Relaxed surfaces of LiNiPO4 (Cmcm)

Miller indices refer to the conventional cell with roughly a = 5.4 Å, b = 8.1 Å, c = 6.1 Å. A slab's termination, or an adsorbate's site, needn't be the most stable one. Unless it was free, the lattice is the bulk crystal's, which may come from another functional.

A (010) slab (8 Li, 8 Ni, 32 O and 8 P atoms), relaxed in r2SCAN+rVV10+U:
56
Lattice="5.3562 0 0 0 6.0882 0 0 0 30.3545" pbc="T T F"
O 0 3.28 7.113
O 0 5.852 7.113
Li 0 1.522 7.433
P 0 4.566 7.864
O 1.272 4.566 8.882
O 4.084 4.566 8.882
Ni 2.678 3.097 9.189
Ni 2.678 6.035 9.189
O 1.277 1.522 9.31
O 4.079 1.522 9.31
P 0 1.522 10.239
Li 0 4.566 10.432
O 0 0.27 11.107
O 0 2.774 11.107
O 2.678 3.305 11.152
O 2.678 5.828 11.152
Li 2.678 1.522 11.786
P 2.678 4.566 11.994
O 1.434 4.566 12.942
O 3.922 4.566 12.942
Ni 0 0.005 13.133
Ni 0 3.039 13.133
O 1.438 1.522 13.398
O 3.918 1.522 13.398
P 2.678 1.522 14.363
Li 2.678 4.566 14.577
O 0 3.31 15.141
O 0 5.822 15.141
O 2.678 0.266 15.213
O 2.678 2.778 15.213
Li 0 1.522 15.777
P 0 4.566 15.991
O 1.24 4.566 16.956
O 4.116 4.566 16.956
Ni 2.678 3.049 17.222
Ni 2.678 6.083 17.222
O 1.244 1.522 17.413
O 4.112 1.522 17.413
P 0 1.522 18.36
Li 0 4.566 18.568
O 0 0.261 19.203
O 0 2.784 19.203
O 2.678 3.314 19.247
O 2.678 5.818 19.247
Li 2.678 1.522 19.923
P 2.678 4.566 20.115
O 1.401 4.566 21.045
O 3.955 4.566 21.045
Ni 0 0.053 21.166
Ni 0 2.991 21.166
O 1.406 1.522 21.472
O 3.95 1.522 21.472
P 2.678 1.522 22.491
Li 2.678 4.566 22.92
O 2.678 0.236 23.241
O 2.678 2.808 23.241

A (111) slab (12 Li, 12 Ni, 48 O and 12 P atoms), relaxed in r2SCAN+rVV10+U with the first 34 atoms held:
84
Lattice="8.1089 0 0 3.5379 9.0599 0 0 0 24.8707" pbc="T T F"
O 2.61 1.667 10.458
O 4.379 6.197 10.458
Ni 8.625 1.852 10.634
Ni 10.394 6.382 10.634
O 6.532 2.038 10.809
O 8.301 6.568 10.809
Li 5.714 0.164 10.919
Li 7.483 4.694 10.919
O 4.77 3.619 11.704
O 8.824 3.568 11.679
O 6.539 8.149 11.704
O 10.593 8.098 11.679
P 5.714 2.488 12.07
P 7.483 7.018 12.07
O 0.709 0.708 12.394
Ni 2.802 0.96 12.435
O 2.478 5.238 12.394
Ni 4.571 5.49 12.435
O 4.895 1.212 12.476
O 6.664 5.742 12.476
P 1.659 3.962 12.8
P 3.428 8.492 12.8
O 2.603 2.831 13.167
O 6.658 2.882 13.192
O 4.372 7.361 13.167
O 8.427 7.412 13.192
Li 7.999 1.756 13.952
Li 9.768 6.286 13.952
O 8.95 4.412 14.061
O 10.719 8.942 14.061
Ni 5.088 0.067 14.237
Ni 6.857 4.597 14.237
O 2.994 0.253 14.413
O 4.763 4.783 14.413
O 1.733 4.078 7.029
O 3.562 8.291 7.213
Li 2.873 6.554 7.391
Li 5.344 8.587 7.587
O 2.714 1.103 7.947
Ni 3.38 3.777 7.905
O 4.371 5.459 7.971
O 6.532 1.008 8.08
O 8.248 5.633 8.085
P 9.075 4.398 8.332
P 10.951 8.886 8.419
Ni 6.361 2.761 8.93
O 8.307 3.192 8.916
O 6.002 7.147 8.857
O 4.378 2.594 9.041
Ni 8.043 7.34 8.964
O 10.089 7.646 8.964
P 3.495 1.286 9.207
P 5.248 5.833 9.182
O 2.14 4.668 9.383
O 0.337 0.191 9.518
O 4.384 0.13 9.608
O 6.157 4.682 9.556
Li 5.116 8.105 10.402
Li 3.266 3.527 10.573
Li 4.107 2.923 14.298
Li 5.794 7.404 14.47
O 1.216 1.768 15.315
O 2.988 6.319 15.262
O 7.038 6.258 15.351
O 5.232 1.782 15.489
P 2.125 0.617 15.689
P 3.879 5.164 15.664
O 2.996 3.856 15.831
Ni 9.121 3.689 15.941
O 8.931 7.863 15.907
Ni 10.977 8.17 15.907
O 7.176 3.257 15.955
O 4.909 8.363 16.013
P 6.407 2.052 16.54
P 8.068 6.623 16.451
O 7.232 0.817 16.788
O 8.949 5.442 16.792
O 3.001 0.99 16.9
O 4.659 5.35 16.924
Ni 3.993 2.672 16.967
Li 5.563 6.925 17.29
Li 8.036 8.954 17.475
O 7.347 7.219 17.656
O 5.641 2.375 17.843

A (100) slab (8 Li, 8 Ni, 32 O and 8 P atoms), relaxed in r2SCAN+rVV10+U:
56
Lattice="6.0882 0 0 0 8.1185 0 0 0 24.5721" pbc="T T F"
O 4.566 3.74 7
O 1.522 4.379 7
Li 1.522 2.638 7.445
Li 4.566 5.481 7.445
O 3.295 1.814 8.021
O 5.838 1.814 8.021
O 0.25 6.304 8.021
O 2.794 6.304 8.021
P 4.566 2.739 8.095
P 1.522 5.379 8.095
Ni 0 0 8.597
Ni 3.044 0 8.597
O 4.566 3.443 9.511
O 1.522 4.676 9.511
O 1.522 0.133 9.857
O 4.566 7.986 9.857
Li 4.566 1.631 10.829
Ni 0 4.059 10.81
Ni 3.044 4.059 10.81
Li 1.522 6.487 10.829
O 0.28 2.045 10.921
O 2.764 2.045 10.921
O 3.325 6.073 10.921
O 5.808 6.073 10.921
P 1.522 1.198 11.044
P 4.566 6.92 11.044
O 1.522 0.323 12.323
O 4.566 3.736 12.254
O 1.522 4.383 12.254
O 4.566 7.795 12.323
P 4.566 2.861 13.533
P 1.522 5.258 13.533
O 3.325 2.014 13.656
O 5.808 2.014 13.656
Li 1.522 2.429 13.746
Li 4.566 5.69 13.746
O 0.28 6.104 13.656
O 2.764 6.104 13.656
Ni 0 0 13.767
Ni 3.044 0 13.767
O 4.566 3.927 14.72
O 1.522 4.192 14.72
O 1.522 0.616 15.066
O 4.566 7.503 15.066
Ni 0 4.059 15.98
Ni 3.044 4.059 15.98
P 1.522 1.32 16.482
P 4.566 6.799 16.482
O 0.25 2.245 16.555
O 2.794 2.245 16.555
O 3.295 5.873 16.555
O 5.838 5.873 16.555
Li 4.566 1.421 17.132
Li 1.522 6.698 17.132
O 1.522 0.32 17.578
O 4.566 7.799 17.578

A (011) slab (12 Li, 12 Ni, 48 O and 12 P atoms), relaxed in r2SCAN+rVV10+U:
84
Lattice="5.3562 0 0 0 10.1477 0 0 0 30.3356" pbc="T T F"
Li 0 1.503 7.205
O 0 3.164 7.926
O 1.239 0.255 8.098
O 4.117 0.255 8.098
O 0 8.183 8.219
P 0 9.658 8.672
Ni 2.678 1.286 9.138
Ni 0 6.559 9.268
P 0 3.286 9.422
Li 2.678 8.599 9.42
O 0 4.736 9.932
O 1.244 2.532 10.059
O 4.112 2.532 10.059
O 0 9.752 10.199
O 2.678 5.026 10.537
O 1.454 7.242 10.452
O 3.902 7.242 10.452
O 2.678 10.069 10.548
P 2.678 6.435 11.043
Li 0 1.29 11.092
Ni 2.678 3.252 11.432
Ni 0 8.342 11.581
Li 0 5.203 11.85
P 2.678 0.044 12.061
O 2.678 1.499 12.487
O 2.678 6.546 12.556
O 1.445 9.428 12.65
O 3.911 9.428 12.65
O 1.24 3.954 12.857
O 4.116 3.954 12.857
O 0 6.835 12.907
O 0 1.753 12.951
P 0 3.19 13.443
Li 2.678 8.13 13.613
Ni 2.678 5.06 13.935
Ni 0 0.011 13.969
Li 2.678 2.043 14.326
P 0 6.926 14.425
O 0 8.366 14.906
O 0 3.266 14.96
O 1.24 6.165 15.009
O 4.116 6.165 15.009
O 1.438 0.735 15.326
O 3.918 0.735 15.326
O 2.678 3.634 15.376
O 2.678 8.682 15.429
P 2.678 10.122 15.911
Li 0 4.857 16.009
Ni 0 1.84 16.4
Ni 2.678 6.889 16.366
Li 0 8.918 16.723
P 2.678 3.711 16.893
O 2.678 0.065 17.429
O 2.678 5.148 17.385
O 1.438 2.946 17.478
O 3.918 2.946 17.478
O 1.233 7.62 17.685
O 4.123 7.62 17.685
O 0 0.354 17.779
O 0 5.401 17.848
P 0 6.856 18.275
Li 2.678 1.697 18.486
Ni 2.678 8.706 18.754
Ni 0 3.648 18.904
Li 2.678 5.61 19.244
P 0 0.466 19.293
O 0 1.874 19.798
O 0 6.978 19.787
O 1.224 9.806 19.883
O 4.132 9.806 19.883
O 2.678 7.296 20.136
O 1.434 4.369 20.277
O 3.922 4.369 20.277
O 2.678 2.164 20.404
P 2.678 3.614 20.914
Li 0 8.45 20.915
Ni 2.678 0.341 21.068
Ni 0 5.614 21.199
P 2.678 7.39 21.664
O 2.678 8.865 22.116
O 1.439 6.645 22.237
O 3.917 6.645 22.237
O 2.678 3.736 22.409
Li 2.678 5.397 23.13

A (001) slab (8 Li, 8 Ni, 32 O and 8 P atoms), relaxed in r2SCAN+rVV10+U:
56
Lattice="5.3562 0 0 0 8.1185 0 0 0 26.2364" pbc="T T F"
O 3.973 2.193 7.368
Ni 2.815 3.865 7.48
O 1.109 2.904 7.635
O 2.159 5.658 7.628
P 5.088 2.711 8.307
O 4.099 7.265 8.322
Li 2.421 1.388 8.393
Li 0.113 5.837 8.394
O 4.442 4.117 8.689
P 2.709 6.709 8.65
O 1.658 7.831 8.68
O 5.294 1.894 9.572
Ni 0.033 8.03 9.905
O 2.774 6.01 10.019
O 2.695 2.147 10.28
Ni 2.949 4.111 10.261
O 0.141 6.069 10.348
O 1.472 0.335 11.518
O 3.97 0.289 11.488
P 2.738 1.258 11.528
Li 0.162 2.572 11.5
O 1.389 4.26 11.621
P 0.165 5.244 11.608
Li 2.709 6.837 11.649
O 4.309 4.246 11.692
O 2.779 2.068 12.812
O 0.185 6.129 12.844
Ni 0.101 0.023 13.029
Ni 2.779 4.043 13.173
O 0.101 1.998 13.391
O 2.863 6.055 13.358
O 1.631 7.938 14.51
Li 0.031 5.347 14.553
P 2.844 6.941 14.594
O 4.067 7.925 14.581
Li 2.84 1.494 14.702
P 0.06 2.808 14.675
O 4.15 3.731 14.684
O 1.292 3.777 14.714
O 0.017 1.919 15.922
O 2.82 6.115 15.854
Ni 0.271 8.073 15.942
O 0.096 6.174 16.183
Ni 2.711 4.155 16.298
O 2.616 2.172 16.63
O 4.336 4.353 17.522
O 1.763 8.068 17.513
P 0.032 5.476 17.552
Li 5.099 2.677 17.809
Li 2.791 6.348 17.808
P 2.41 1.355 17.896
O 1.421 4.919 17.88
O 3.787 1.162 18.567
O 4.837 6.527 18.574
Ni 0.137 0.202 18.723
O 1.295 1.873 18.835

A (010) slab (12 Li, 12 Ni, 48 O and 12 P atoms), relaxed in r2SCAN+rVV10+U with the first 36 atoms held:
84
Lattice="5.3562 0 0 0 6.0882 0 0 0 38.473" pbc="T T F"
P 2.678 1.522 14.355
Li 2.678 4.566 14.534
O 0 3.309 15.149
O 0 5.823 15.149
O 2.678 0.265 15.206
O 2.678 2.779 15.206
Li 0 1.522 15.821
P 0 4.566 16
O 1.239 4.566 16.963
O 4.117 4.566 16.963
Ni 2.678 0 17.207
Ni 2.678 3.044 17.207
O 1.239 1.522 17.451
O 4.117 1.522 17.451
P 0 1.522 18.414
Li 0 4.566 18.593
O 2.678 3.309 19.208
O 2.678 5.823 19.208
O 0 0.265 19.265
O 0 2.779 19.265
Li 2.678 1.522 19.88
P 2.678 4.566 20.059
O 1.439 4.566 21.022
O 3.917 4.566 21.022
Ni 0 0 21.266
Ni 0 3.044 21.266
O 1.439 1.522 21.51
O 3.917 1.522 21.51
P 2.678 1.522 22.473
Li 2.678 4.566 22.652
O 2.678 0.265 23.324
O 2.678 2.779 23.324
O 0 3.309 23.267
O 0 5.823 23.267
Li 0 1.522 23.939
P 0 4.566 24.118
O 0 3.28 7.109
O 0 5.852 7.109
Li 0 1.522 7.429
P 0 4.566 7.859
O 1.272 4.566 8.877
O 4.084 4.566 8.877
Ni 2.678 3.097 9.181
Ni 2.678 6.036 9.181
O 1.277 1.522 9.306
O 4.08 1.522 9.306
P 0 1.522 10.237
Li 0 4.566 10.43
O 0 0.27 11.105
O 0 2.774 11.105
O 2.678 3.304 11.143
O 2.678 5.828 11.143
Li 2.678 1.522 11.778
P 2.678 4.566 11.983
O 1.434 4.566 12.933
O 3.922 4.566 12.933
Ni 0 0.006 13.135
Ni 0 3.038 13.135
O 1.439 1.522 13.39
O 3.918 1.522 13.39
O 1.239 4.566 25.083
O 4.117 4.566 25.083
Ni 2.678 3.05 25.338
Ni 2.678 6.082 25.338
O 1.244 1.522 25.54
O 4.112 1.522 25.54
P 0 1.522 26.49
Li 0 4.566 26.695
O 0 0.26 27.33
O 0 2.784 27.33
O 2.678 3.314 27.368
O 2.678 5.818 27.368
Li 2.678 1.522 28.043
P 2.678 4.566 28.236
O 1.401 4.566 29.167
O 3.955 4.566 29.167
Ni 0 0.052 29.292
Ni 0 2.992 29.292
O 1.406 1.522 29.596
O 3.95 1.522 29.596
P 2.678 1.522 30.614
Li 2.678 4.566 31.044
O 2.678 0.236 31.364
O 2.678 2.808 31.364
